Relaxed structures: P42/mnm TiO2(110) on P-6m2 GaSe(0001)

4 cells of TiO2(110) on 6 of GaSe(0001), with [1-10] along [1-100]; the film is strained by +0.4% and −4.7% in the plane and +1.8% along its normal. The learned potential PET-MAD placed the film on the substrate, for up to three pairs of terminations. DFT then relaxed up to 6 Å on each side of the interface, with the rest of the substrate held and the rest of the film rigid, and the same atoms of each slab alone.

The interface (48 Ga, 96 O, 48 Se and 48 Ti atoms), relaxed in r2SCAN+rVV10:
240
Lattice="0 6.5122 0 -11.2794 0 0 0 0 64" pbc="T T F"
Se -9.401 1.089 6.83
Se -5.641 1.089 6.83
Se -1.881 1.089 6.83
Se -7.521 4.345 6.83
Se -3.761 4.345 6.83
Se -0.001 4.345 6.83
Ga -7.522 0.003 7.992
Ga -3.762 0.003 7.992
Ga -0.002 0.003 7.992
Ga -9.402 3.259 7.992
Ga -5.642 3.259 7.992
Ga -1.882 3.259 7.992
Ga -7.519 0 10.433
Ga -3.759 0 10.433
Ga 0.001 0 10.433
Ga -9.399 3.256 10.433
Ga -5.639 3.256 10.433
Ga -1.879 3.256 10.433
Se -9.399 1.085 11.594
Se -5.64 1.085 11.594
Se -1.88 1.085 11.594
Se -7.52 4.341 11.594
Se -3.76 4.341 11.594
Se 0 4.341 11.594
Se -7.52 0 14.861
Se -3.76 0 14.861
Se 0 0 14.861
Se -9.399 3.256 14.861
Se -5.64 3.256 14.861
Se -1.88 3.256 14.861
Ga -7.52 2.171 16.018
Ga -3.76 2.171 16.018
Ga 0 2.171 16.018
Ga -9.399 5.427 16.018
Ga -5.64 5.427 16.018
Ga -1.88 5.427 16.018
Ga -7.52 2.171 18.449
Ga -3.76 2.171 18.449
Ga 0 2.171 18.449
Ga -9.399 5.427 18.449
Ga -5.64 5.427 18.449
Ga -1.88 5.427 18.449
Se -7.52 0 19.607
Se -3.76 0 19.607
Se 0 0 19.607
Se -9.399 3.256 19.607
Se -5.64 3.256 19.607
Se -1.88 3.256 19.607
Se -9.399 1.085 22.874
Se -5.64 1.085 22.874
Se -1.88 1.085 22.874
Se -7.52 4.341 22.874
Se -3.76 4.341 22.874
Se 0 4.341 22.874
Ga -7.52 0 24.032
Ga -3.76 0 24.032
Ga 0 0 24.032
Ga -9.399 3.256 24.032
Ga -5.64 3.256 24.032
Ga -1.88 3.256 24.032
Ga -7.52 0 26.464
Ga -3.76 0 26.464
Ga 0 0 26.464
Ga -9.399 3.256 26.464
Ga -5.64 3.256 26.464
Ga -1.88 3.256 26.464
Se -9.399 1.085 27.622
Se -5.64 1.085 27.622
Se -1.88 1.085 27.622
Se -7.52 4.341 27.622
Se -3.76 4.341 27.622
Se 0 4.341 27.622
Se -7.52 0 30.889
Se -3.76 0 30.889
Se 0 0 30.889
Se -9.399 3.256 30.889
Se -5.64 3.256 30.889
Se -1.88 3.256 30.889
Ga -11.278 2.17 32.027
Ga -7.52 2.171 32.025
Ga -3.761 2.17 32.027
Ga -9.399 5.428 32.057
Ga -5.64 5.428 32.057
Ga -1.88 5.427 32.056
Ga -11.276 2.165 34.439
Ga -7.52 2.172 34.434
Ga -3.762 2.164 34.44
Ga -9.4 5.428 34.5
Ga -5.639 5.428 34.499
Ga -1.88 5.424 34.498
Se -7.519 0.035 35.621
Se -3.758 0.023 35.626
Se -0.002 0.024 35.626
Se -9.396 3.232 35.606
Se -5.644 3.231 35.604
Se -1.879 3.223 35.6
O -10.402 4.847 38.109
O -7.581 4.806 38.107
O -4.761 4.858 38.109
O -1.942 4.901 38.112
O -8.993 0.369 39.202
O -6.169 0.367 39.21
O -6.174 2.829 39.245
O -3.353 2.821 39.198
O -0.53 2.823 39.206
Ti -3.351 4.843 39.238
Ti -0.531 4.845 39.238
Ti -8.991 4.86 39.235
Ti -6.171 4.858 39.236
O -3.351 0.36 39.259
O -0.534 0.361 39.251
O -8.99 2.831 39.252
Ti -10.401 1.597 39.569
Ti -7.582 1.599 39.569
Ti -4.762 1.597 39.569
Ti -1.942 1.589 39.57
O -4.763 4.845 40.705
O -1.942 4.824 40.706
O -10.401 4.856 40.704
O -7.582 4.877 40.703
O -10.402 1.597 41.391
O -7.582 1.586 41.391
O -4.762 1.601 41.391
O -1.942 1.61 41.391
Ti -4.762 4.843 42.585
Ti -1.942 4.838 42.586
Ti -10.401 4.863 42.584
Ti -7.581 4.866 42.584
O -8.99 3.548 42.688
O -6.178 3.545 42.69
O -3.354 3.543 42.7
O -0.527 3.545 42.698
O -8.994 6.164 42.697
O -6.167 6.162 42.695
O -3.35 6.159 42.686
O -0.538 6.161 42.688
Ti -8.991 1.612 42.769
Ti -6.172 1.598 42.769
Ti -3.352 1.581 42.769
Ti -0.532 1.595 42.769
O -10.402 1.597 43.998
O -7.582 1.597 43.998
O -4.762 1.597 43.998
O -1.942 1.597 43.998
O -10.402 4.854 44.694
O -7.582 4.854 44.694
O -4.762 4.854 44.694
O -1.942 4.854 44.694
O -8.992 0.313 45.996
O -6.172 0.313 45.996
O -3.352 0.313 45.996
O -0.532 0.313 45.996
Ti -10.401 1.597 45.996
Ti -7.582 1.597 45.996
Ti -4.762 1.597 45.996
Ti -1.942 1.597 45.996
O -8.992 2.882 45.996
O -6.172 2.882 45.996
O -3.352 2.882 45.996
O -0.532 2.882 45.996
Ti -8.991 4.853 45.996
Ti -6.172 4.853 45.996
Ti -3.352 4.853 45.996
Ti -0.532 4.853 45.996
O -10.402 4.853 47.299
O -7.582 4.853 47.299
O -4.762 4.853 47.299
O -1.942 4.853 47.299
O -10.402 1.598 47.995
O -7.582 1.598 47.995
O -4.762 1.598 47.995
O -1.942 1.598 47.995
Ti -8.991 1.597 49.297
Ti -6.172 1.597 49.297
Ti -3.352 1.597 49.297
Ti -0.532 1.597 49.297
O -8.992 3.569 49.297
O -6.172 3.569 49.297
O -3.352 3.569 49.297
O -0.532 3.569 49.297
Ti -10.401 4.854 49.297
Ti -7.582 4.854 49.297
Ti -4.762 4.854 49.297
Ti -1.942 4.854 49.297
O -8.992 6.138 49.297
O -6.172 6.138 49.297
O -3.352 6.138 49.297
O -0.532 6.138 49.297
O -10.402 1.597 50.6
O -7.582 1.597 50.6
O -4.762 1.597 50.6
O -1.942 1.597 50.6
O -10.402 4.854 51.295
O -7.582 4.854 51.295
O -4.762 4.854 51.295
O -1.942 4.854 51.295
Ti -8.992 4.851 52.511
Ti -6.172 4.851 52.511
Ti -3.352 4.851 52.511
Ti -0.532 4.851 52.511
O -8.993 0.289 52.616
O -6.173 0.289 52.616
O -3.353 0.289 52.616
O -0.533 0.289 52.616
O -8.993 2.904 52.617
O -6.173 2.904 52.617
O -3.353 2.904 52.617
O -0.533 2.904 52.617
Ti -10.397 1.596 52.745
Ti -7.577 1.596 52.745
Ti -4.757 1.596 52.745
Ti -1.937 1.596 52.745
O -10.403 4.853 53.881
O -7.583 4.853 53.881
O -4.763 4.853 53.881
O -1.943 4.853 53.881
O -10.402 1.598 54.619
O -7.582 1.598 54.619
O -4.762 1.598 54.619
O -1.942 1.598 54.619
Ti -10.399 4.853 55.694
Ti -7.579 4.853 55.694
Ti -4.759 4.853 55.694
Ti -1.939 4.853 55.694
O -8.987 6.081 56.048
O -6.167 6.081 56.048
O -3.347 6.081 56.048
O -0.527 6.081 56.048
Ti -8.981 1.599 56.1
Ti -6.161 1.599 56.1
Ti -3.341 1.599 56.1
Ti -0.521 1.599 56.1
O -8.988 3.622 56.05
O -6.168 3.622 56.05
O -3.348 3.622 56.05
O -0.528 3.622 56.05
O -10.396 1.596 57.221
O -7.576 1.596 57.221
O -4.756 1.596 57.221
O -1.936 1.596 57.221

The strained slab of P42/mnm TiO2(110) alone (96 O and 48 Ti atoms), relaxed in r2SCAN+rVV10:
144
Lattice="0 6.5122 0 -11.2794 0 0 0 0 33.6" pbc="T T F"
O -10.401 4.854 7.237
O -7.581 4.854 7.237
O -4.761 4.854 7.237
O -1.941 4.854 7.237
O -8.991 0.369 8.378
O -6.171 0.369 8.378
O -3.351 0.369 8.378
O -0.531 0.369 8.378
O -8.991 2.826 8.379
O -6.171 2.826 8.379
O -3.351 2.826 8.379
O -0.531 2.826 8.379
Ti -8.991 4.854 8.358
Ti -6.171 4.854 8.358
Ti -3.352 4.854 8.358
Ti -0.532 4.854 8.358
Ti -10.402 1.598 8.73
Ti -7.582 1.598 8.73
Ti -4.762 1.598 8.73
Ti -1.942 1.598 8.73
O -10.401 4.854 9.844
O -7.581 4.854 9.844
O -4.761 4.854 9.844
O -1.941 4.854 9.844
O -10.401 1.598 10.549
O -7.582 1.598 10.549
O -4.762 1.598 10.549
O -1.942 1.598 10.549
Ti -10.401 4.854 11.717
Ti -7.581 4.854 11.717
Ti -4.762 4.854 11.717
Ti -1.942 4.854 11.717
O -8.991 3.545 11.84
O -6.172 3.545 11.84
O -3.352 3.545 11.84
O -0.532 3.545 11.84
O -8.991 6.163 11.84
O -6.172 6.163 11.84
O -3.352 6.163 11.84
O -0.532 6.163 11.84
Ti -8.992 1.597 11.925
Ti -6.172 1.597 11.925
Ti -3.352 1.597 11.925
Ti -0.532 1.597 11.925
O -10.402 1.599 13.149
O -7.582 1.599 13.149
O -4.762 1.599 13.149
O -1.942 1.599 13.149
O -10.401 4.856 13.845
O -7.582 4.856 13.845
O -4.762 4.856 13.845
O -1.942 4.856 13.845
O -8.992 0.315 15.148
O -6.172 0.315 15.148
O -3.352 0.315 15.148
O -0.532 0.315 15.148
Ti -10.401 1.599 15.147
Ti -7.581 1.599 15.147
Ti -4.762 1.599 15.147
Ti -1.942 1.599 15.147
O -8.992 2.883 15.147
O -6.172 2.883 15.147
O -3.352 2.883 15.147
O -0.532 2.883 15.147
Ti -8.991 4.855 15.147
Ti -6.172 4.855 15.147
Ti -3.352 4.855 15.147
Ti -0.532 4.855 15.147
O -10.402 4.855 16.45
O -7.582 4.855 16.45
O -4.762 4.855 16.45
O -1.942 4.855 16.45
O -10.401 1.6 17.146
O -7.582 1.6 17.146
O -4.762 1.6 17.146
O -1.942 1.6 17.146
Ti -8.991 1.599 18.448
Ti -6.172 1.599 18.448
Ti -3.352 1.599 18.448
Ti -0.532 1.599 18.448
O -8.992 3.571 18.448
O -6.172 3.571 18.448
O -3.352 3.571 18.448
O -0.532 3.571 18.448
Ti -10.401 4.855 18.448
Ti -7.581 4.855 18.448
Ti -4.762 4.855 18.448
Ti -1.942 4.855 18.448
O -8.992 6.139 18.448
O -6.172 6.139 18.448
O -3.352 6.139 18.448
O -0.532 6.139 18.448
O -10.402 1.599 19.751
O -7.582 1.599 19.751
O -4.762 1.599 19.751
O -1.942 1.599 19.751
O -10.401 4.856 20.447
O -7.582 4.856 20.447
O -4.762 4.856 20.447
O -1.942 4.856 20.447
Ti -8.991 4.853 21.662
Ti -6.172 4.853 21.662
Ti -3.352 4.853 21.662
Ti -0.532 4.853 21.662
O -8.993 0.29 21.768
O -6.173 0.29 21.768
O -3.353 0.29 21.768
O -0.533 0.29 21.768
O -8.993 2.906 21.768
O -6.173 2.906 21.768
O -3.353 2.906 21.768
O -0.533 2.906 21.768
Ti -10.396 1.597 21.896
Ti -7.577 1.597 21.896
Ti -4.757 1.597 21.896
Ti -1.937 1.597 21.896
O -10.403 4.854 23.032
O -7.583 4.854 23.032
O -4.763 4.854 23.032
O -1.943 4.854 23.032
O -10.401 1.599 23.77
O -7.582 1.599 23.77
O -4.762 1.599 23.77
O -1.942 1.599 23.77
Ti -10.399 4.854 24.845
Ti -7.579 4.854 24.845
Ti -4.759 4.854 24.845
Ti -1.939 4.854 24.845
O -8.987 3.624 25.201
O -6.167 3.624 25.201
O -3.348 3.624 25.201
O -0.528 3.624 25.201
O -8.987 6.083 25.199
O -6.167 6.083 25.199
O -3.347 6.083 25.199
O -0.527 6.083 25.199
Ti -8.981 1.6 25.251
Ti -6.161 1.6 25.251
Ti -3.341 1.6 25.251
Ti -0.521 1.6 25.251
O -10.396 1.598 26.372
O -7.576 1.598 26.372
O -4.756 1.598 26.372
O -1.936 1.598 26.372

The interface (48 Ga, 96 O, 48 Se and 48 Ti atoms), relaxed in r2SCAN+rVV10:
240
Lattice="0 6.5122 0 -11.2794 0 0 0 0 64" pbc="T T F"
Se -7.521 0.003 6.831
Se -3.761 0.003 6.831
Se -0.001 0.003 6.831
Se -9.4 3.259 6.831
Se -5.641 3.259 6.831
Se -1.881 3.259 6.831
Ga -7.522 2.173 7.992
Ga -3.762 2.173 7.992
Ga -0.002 2.173 7.992
Ga -9.402 5.429 7.992
Ga -5.642 5.429 7.992
Ga -1.882 5.429 7.992
Ga -7.519 2.171 10.433
Ga -3.759 2.171 10.433
Ga 0.001 2.171 10.433
Ga -9.398 5.427 10.433
Ga -5.639 5.427 10.433
Ga -1.879 5.427 10.433
Se -7.52 0 11.594
Se -3.76 0 11.594
Se 0 0 11.594
Se -9.399 3.256 11.594
Se -5.64 3.256 11.594
Se -1.88 3.256 11.594
Se -9.399 1.085 14.861
Se -5.64 1.085 14.861
Se -1.88 1.085 14.861
Se -7.52 4.341 14.861
Se -3.76 4.341 14.861
Se 0 4.341 14.861
Ga -7.52 0 16.019
Ga -3.76 0 16.019
Ga 0 0 16.019
Ga -9.399 3.256 16.019
Ga -5.64 3.256 16.019
Ga -1.88 3.256 16.019
Ga -7.52 0 18.451
Ga -3.76 0 18.451
Ga 0 0 18.451
Ga -9.399 3.256 18.451
Ga -5.64 3.256 18.451
Ga -1.88 3.256 18.451
Se -9.399 1.085 19.609
Se -5.64 1.085 19.609
Se -1.88 1.085 19.609
Se -7.52 4.341 19.609
Se -3.76 4.341 19.609
Se 0 4.341 19.609
Se -7.52 0 22.876
Se -3.76 0 22.876
Se 0 0 22.876
Se -9.399 3.256 22.876
Se -5.64 3.256 22.876
Se -1.88 3.256 22.876
Ga -7.52 2.171 24.033
Ga -3.76 2.171 24.033
Ga 0 2.171 24.033
Ga -9.399 5.427 24.033
Ga -5.64 5.427 24.033
Ga -1.88 5.427 24.033
Ga -7.52 2.171 26.465
Ga -3.76 2.171 26.465
Ga 0 2.171 26.465
Ga -9.399 5.427 26.465
Ga -5.64 5.427 26.465
Ga -1.88 5.427 26.465
Se -7.52 0 27.622
Se -3.76 0 27.622
Se 0 0 27.622
Se -9.399 3.256 27.622
Se -5.64 3.256 27.622
Se -1.88 3.256 27.622
Se -9.399 1.085 30.889
Se -5.64 1.085 30.889
Se -1.88 1.085 30.889
Se -7.52 4.341 30.889
Se -3.76 4.341 30.889
Se 0 4.341 30.889
Ga -7.521 0 32.028
Ga -3.759 0 32.028
Ga 0 0.001 32.025
Ga -9.4 3.257 32.058
Ga -5.64 3.256 32.057
Ga -1.879 3.257 32.058
Ga 0 0.001 34.435
Ga -7.522 6.505 34.44
Ga -3.757 6.505 34.44
Ga -9.399 3.257 34.501
Ga -5.64 3.252 34.498
Ga -1.88 3.256 34.501
Se -9.403 1.06 35.604
Se -5.639 1.051 35.6
Se -1.876 1.059 35.605
Se -7.518 4.364 35.627
Se -3.762 4.364 35.627
Se 0 4.377 35.622
O -0.011 2.631 38.107
O -8.47 2.678 38.11
O -5.651 2.726 38.112
O -2.832 2.677 38.109
O -7.063 0.647 39.202
O -4.24 0.647 39.202
O -9.882 0.655 39.248
O -1.42 0.654 39.247
Ti -9.881 2.684 39.236
Ti -7.061 2.669 39.239
Ti -4.242 2.669 39.239
Ti -1.421 2.684 39.236
O -9.879 4.705 39.207
O -1.423 4.705 39.208
O -7.059 4.698 39.255
O -4.242 4.697 39.256
Ti -8.471 5.933 39.569
Ti -5.651 5.928 39.57
Ti -2.831 5.934 39.569
Ti -0.011 5.938 39.569
O -5.651 2.649 40.706
O -8.471 2.676 40.705
O -2.83 2.673 40.705
O -0.011 2.699 40.703
O -8.471 5.935 41.391
O -5.651 5.947 41.392
O -2.831 5.936 41.391
O -0.011 5.924 41.391
Ti -8.471 2.685 42.585
Ti -5.651 2.668 42.586
Ti -2.831 2.67 42.584
Ti -0.012 2.688 42.584
O -9.883 1.371 42.69
O -7.065 1.369 42.7
O -4.239 1.368 42.7
O -1.417 1.37 42.69
O -9.879 3.988 42.696
O -7.057 3.986 42.687
O -4.243 3.985 42.687
O -1.425 3.987 42.696
Ti -9.881 5.945 42.77
Ti -7.061 5.935 42.769
Ti -4.241 5.923 42.77
Ti -1.422 5.934 42.769
O -8.471 5.934 43.998
O -5.651 5.934 43.998
O -2.831 5.934 43.998
O -0.011 5.934 43.998
O -8.471 2.679 44.694
O -5.651 2.679 44.694
O -2.831 2.679 44.694
O -0.011 2.679 44.694
O -9.881 0.706 45.996
O -7.061 0.706 45.996
O -4.241 0.706 45.996
O -1.421 0.706 45.996
Ti -9.881 2.678 45.996
Ti -7.061 2.678 45.996
Ti -4.241 2.678 45.996
Ti -1.421 2.678 45.996
O -9.881 4.65 45.997
O -7.061 4.65 45.997
O -4.241 4.65 45.997
O -1.421 4.65 45.997
Ti -8.471 5.934 45.996
Ti -5.651 5.934 45.996
Ti -2.831 5.934 45.996
Ti -0.011 5.934 45.996
O -8.471 2.677 47.299
O -5.651 2.677 47.299
O -2.831 2.677 47.299
O -0.011 2.677 47.299
O -8.471 5.935 47.995
O -5.651 5.935 47.995
O -2.831 5.935 47.995
O -0.011 5.935 47.995
O -9.881 1.394 49.298
O -7.061 1.394 49.298
O -4.241 1.394 49.298
O -1.421 1.394 49.298
Ti -8.471 2.678 49.297
Ti -5.651 2.678 49.297
Ti -2.831 2.678 49.297
Ti -0.011 2.678 49.297
O -9.881 3.962 49.297
O -7.061 3.962 49.297
O -4.241 3.962 49.297
O -1.421 3.962 49.297
Ti -9.881 5.934 49.297
Ti -7.061 5.934 49.297
Ti -4.241 5.934 49.297
Ti -1.421 5.934 49.297
O -8.471 5.934 50.6
O -5.651 5.934 50.6
O -2.831 5.934 50.6
O -0.011 5.934 50.6
O -8.471 2.679 51.296
O -5.651 2.679 51.296
O -2.831 2.679 51.296
O -0.011 2.679 51.296
Ti -9.881 2.676 52.511
Ti -7.061 2.676 52.511
Ti -4.241 2.676 52.511
Ti -1.421 2.676 52.511
O -9.882 0.729 52.617
O -7.062 0.729 52.617
O -4.242 0.729 52.617
O -1.422 0.729 52.617
O -9.882 4.625 52.617
O -7.062 4.625 52.617
O -4.242 4.625 52.617
O -1.423 4.625 52.617
Ti -8.466 5.932 52.745
Ti -5.646 5.932 52.745
Ti -2.826 5.932 52.745
Ti -0.006 5.932 52.745
O -8.472 2.677 53.882
O -5.652 2.677 53.882
O -2.832 2.677 53.882
O -0.013 2.677 53.882
O -8.471 5.934 54.619
O -5.651 5.934 54.619
O -2.831 5.934 54.619
O -0.011 5.934 54.619
Ti -8.468 2.677 55.694
Ti -5.648 2.677 55.694
Ti -2.828 2.677 55.694
Ti -0.008 2.677 55.694
O -9.876 3.906 56.048
O -7.056 3.906 56.048
O -4.236 3.906 56.048
O -1.416 3.906 56.048
O -9.877 1.447 56.051
O -7.057 1.447 56.051
O -4.237 1.447 56.051
O -1.417 1.447 56.051
Ti -9.87 5.935 56.1
Ti -7.05 5.935 56.1
Ti -4.23 5.935 56.1
Ti -1.411 5.935 56.1
O -8.465 5.933 57.222
O -5.645 5.933 57.222
O -2.825 5.933 57.222
O -0.006 5.933 57.222
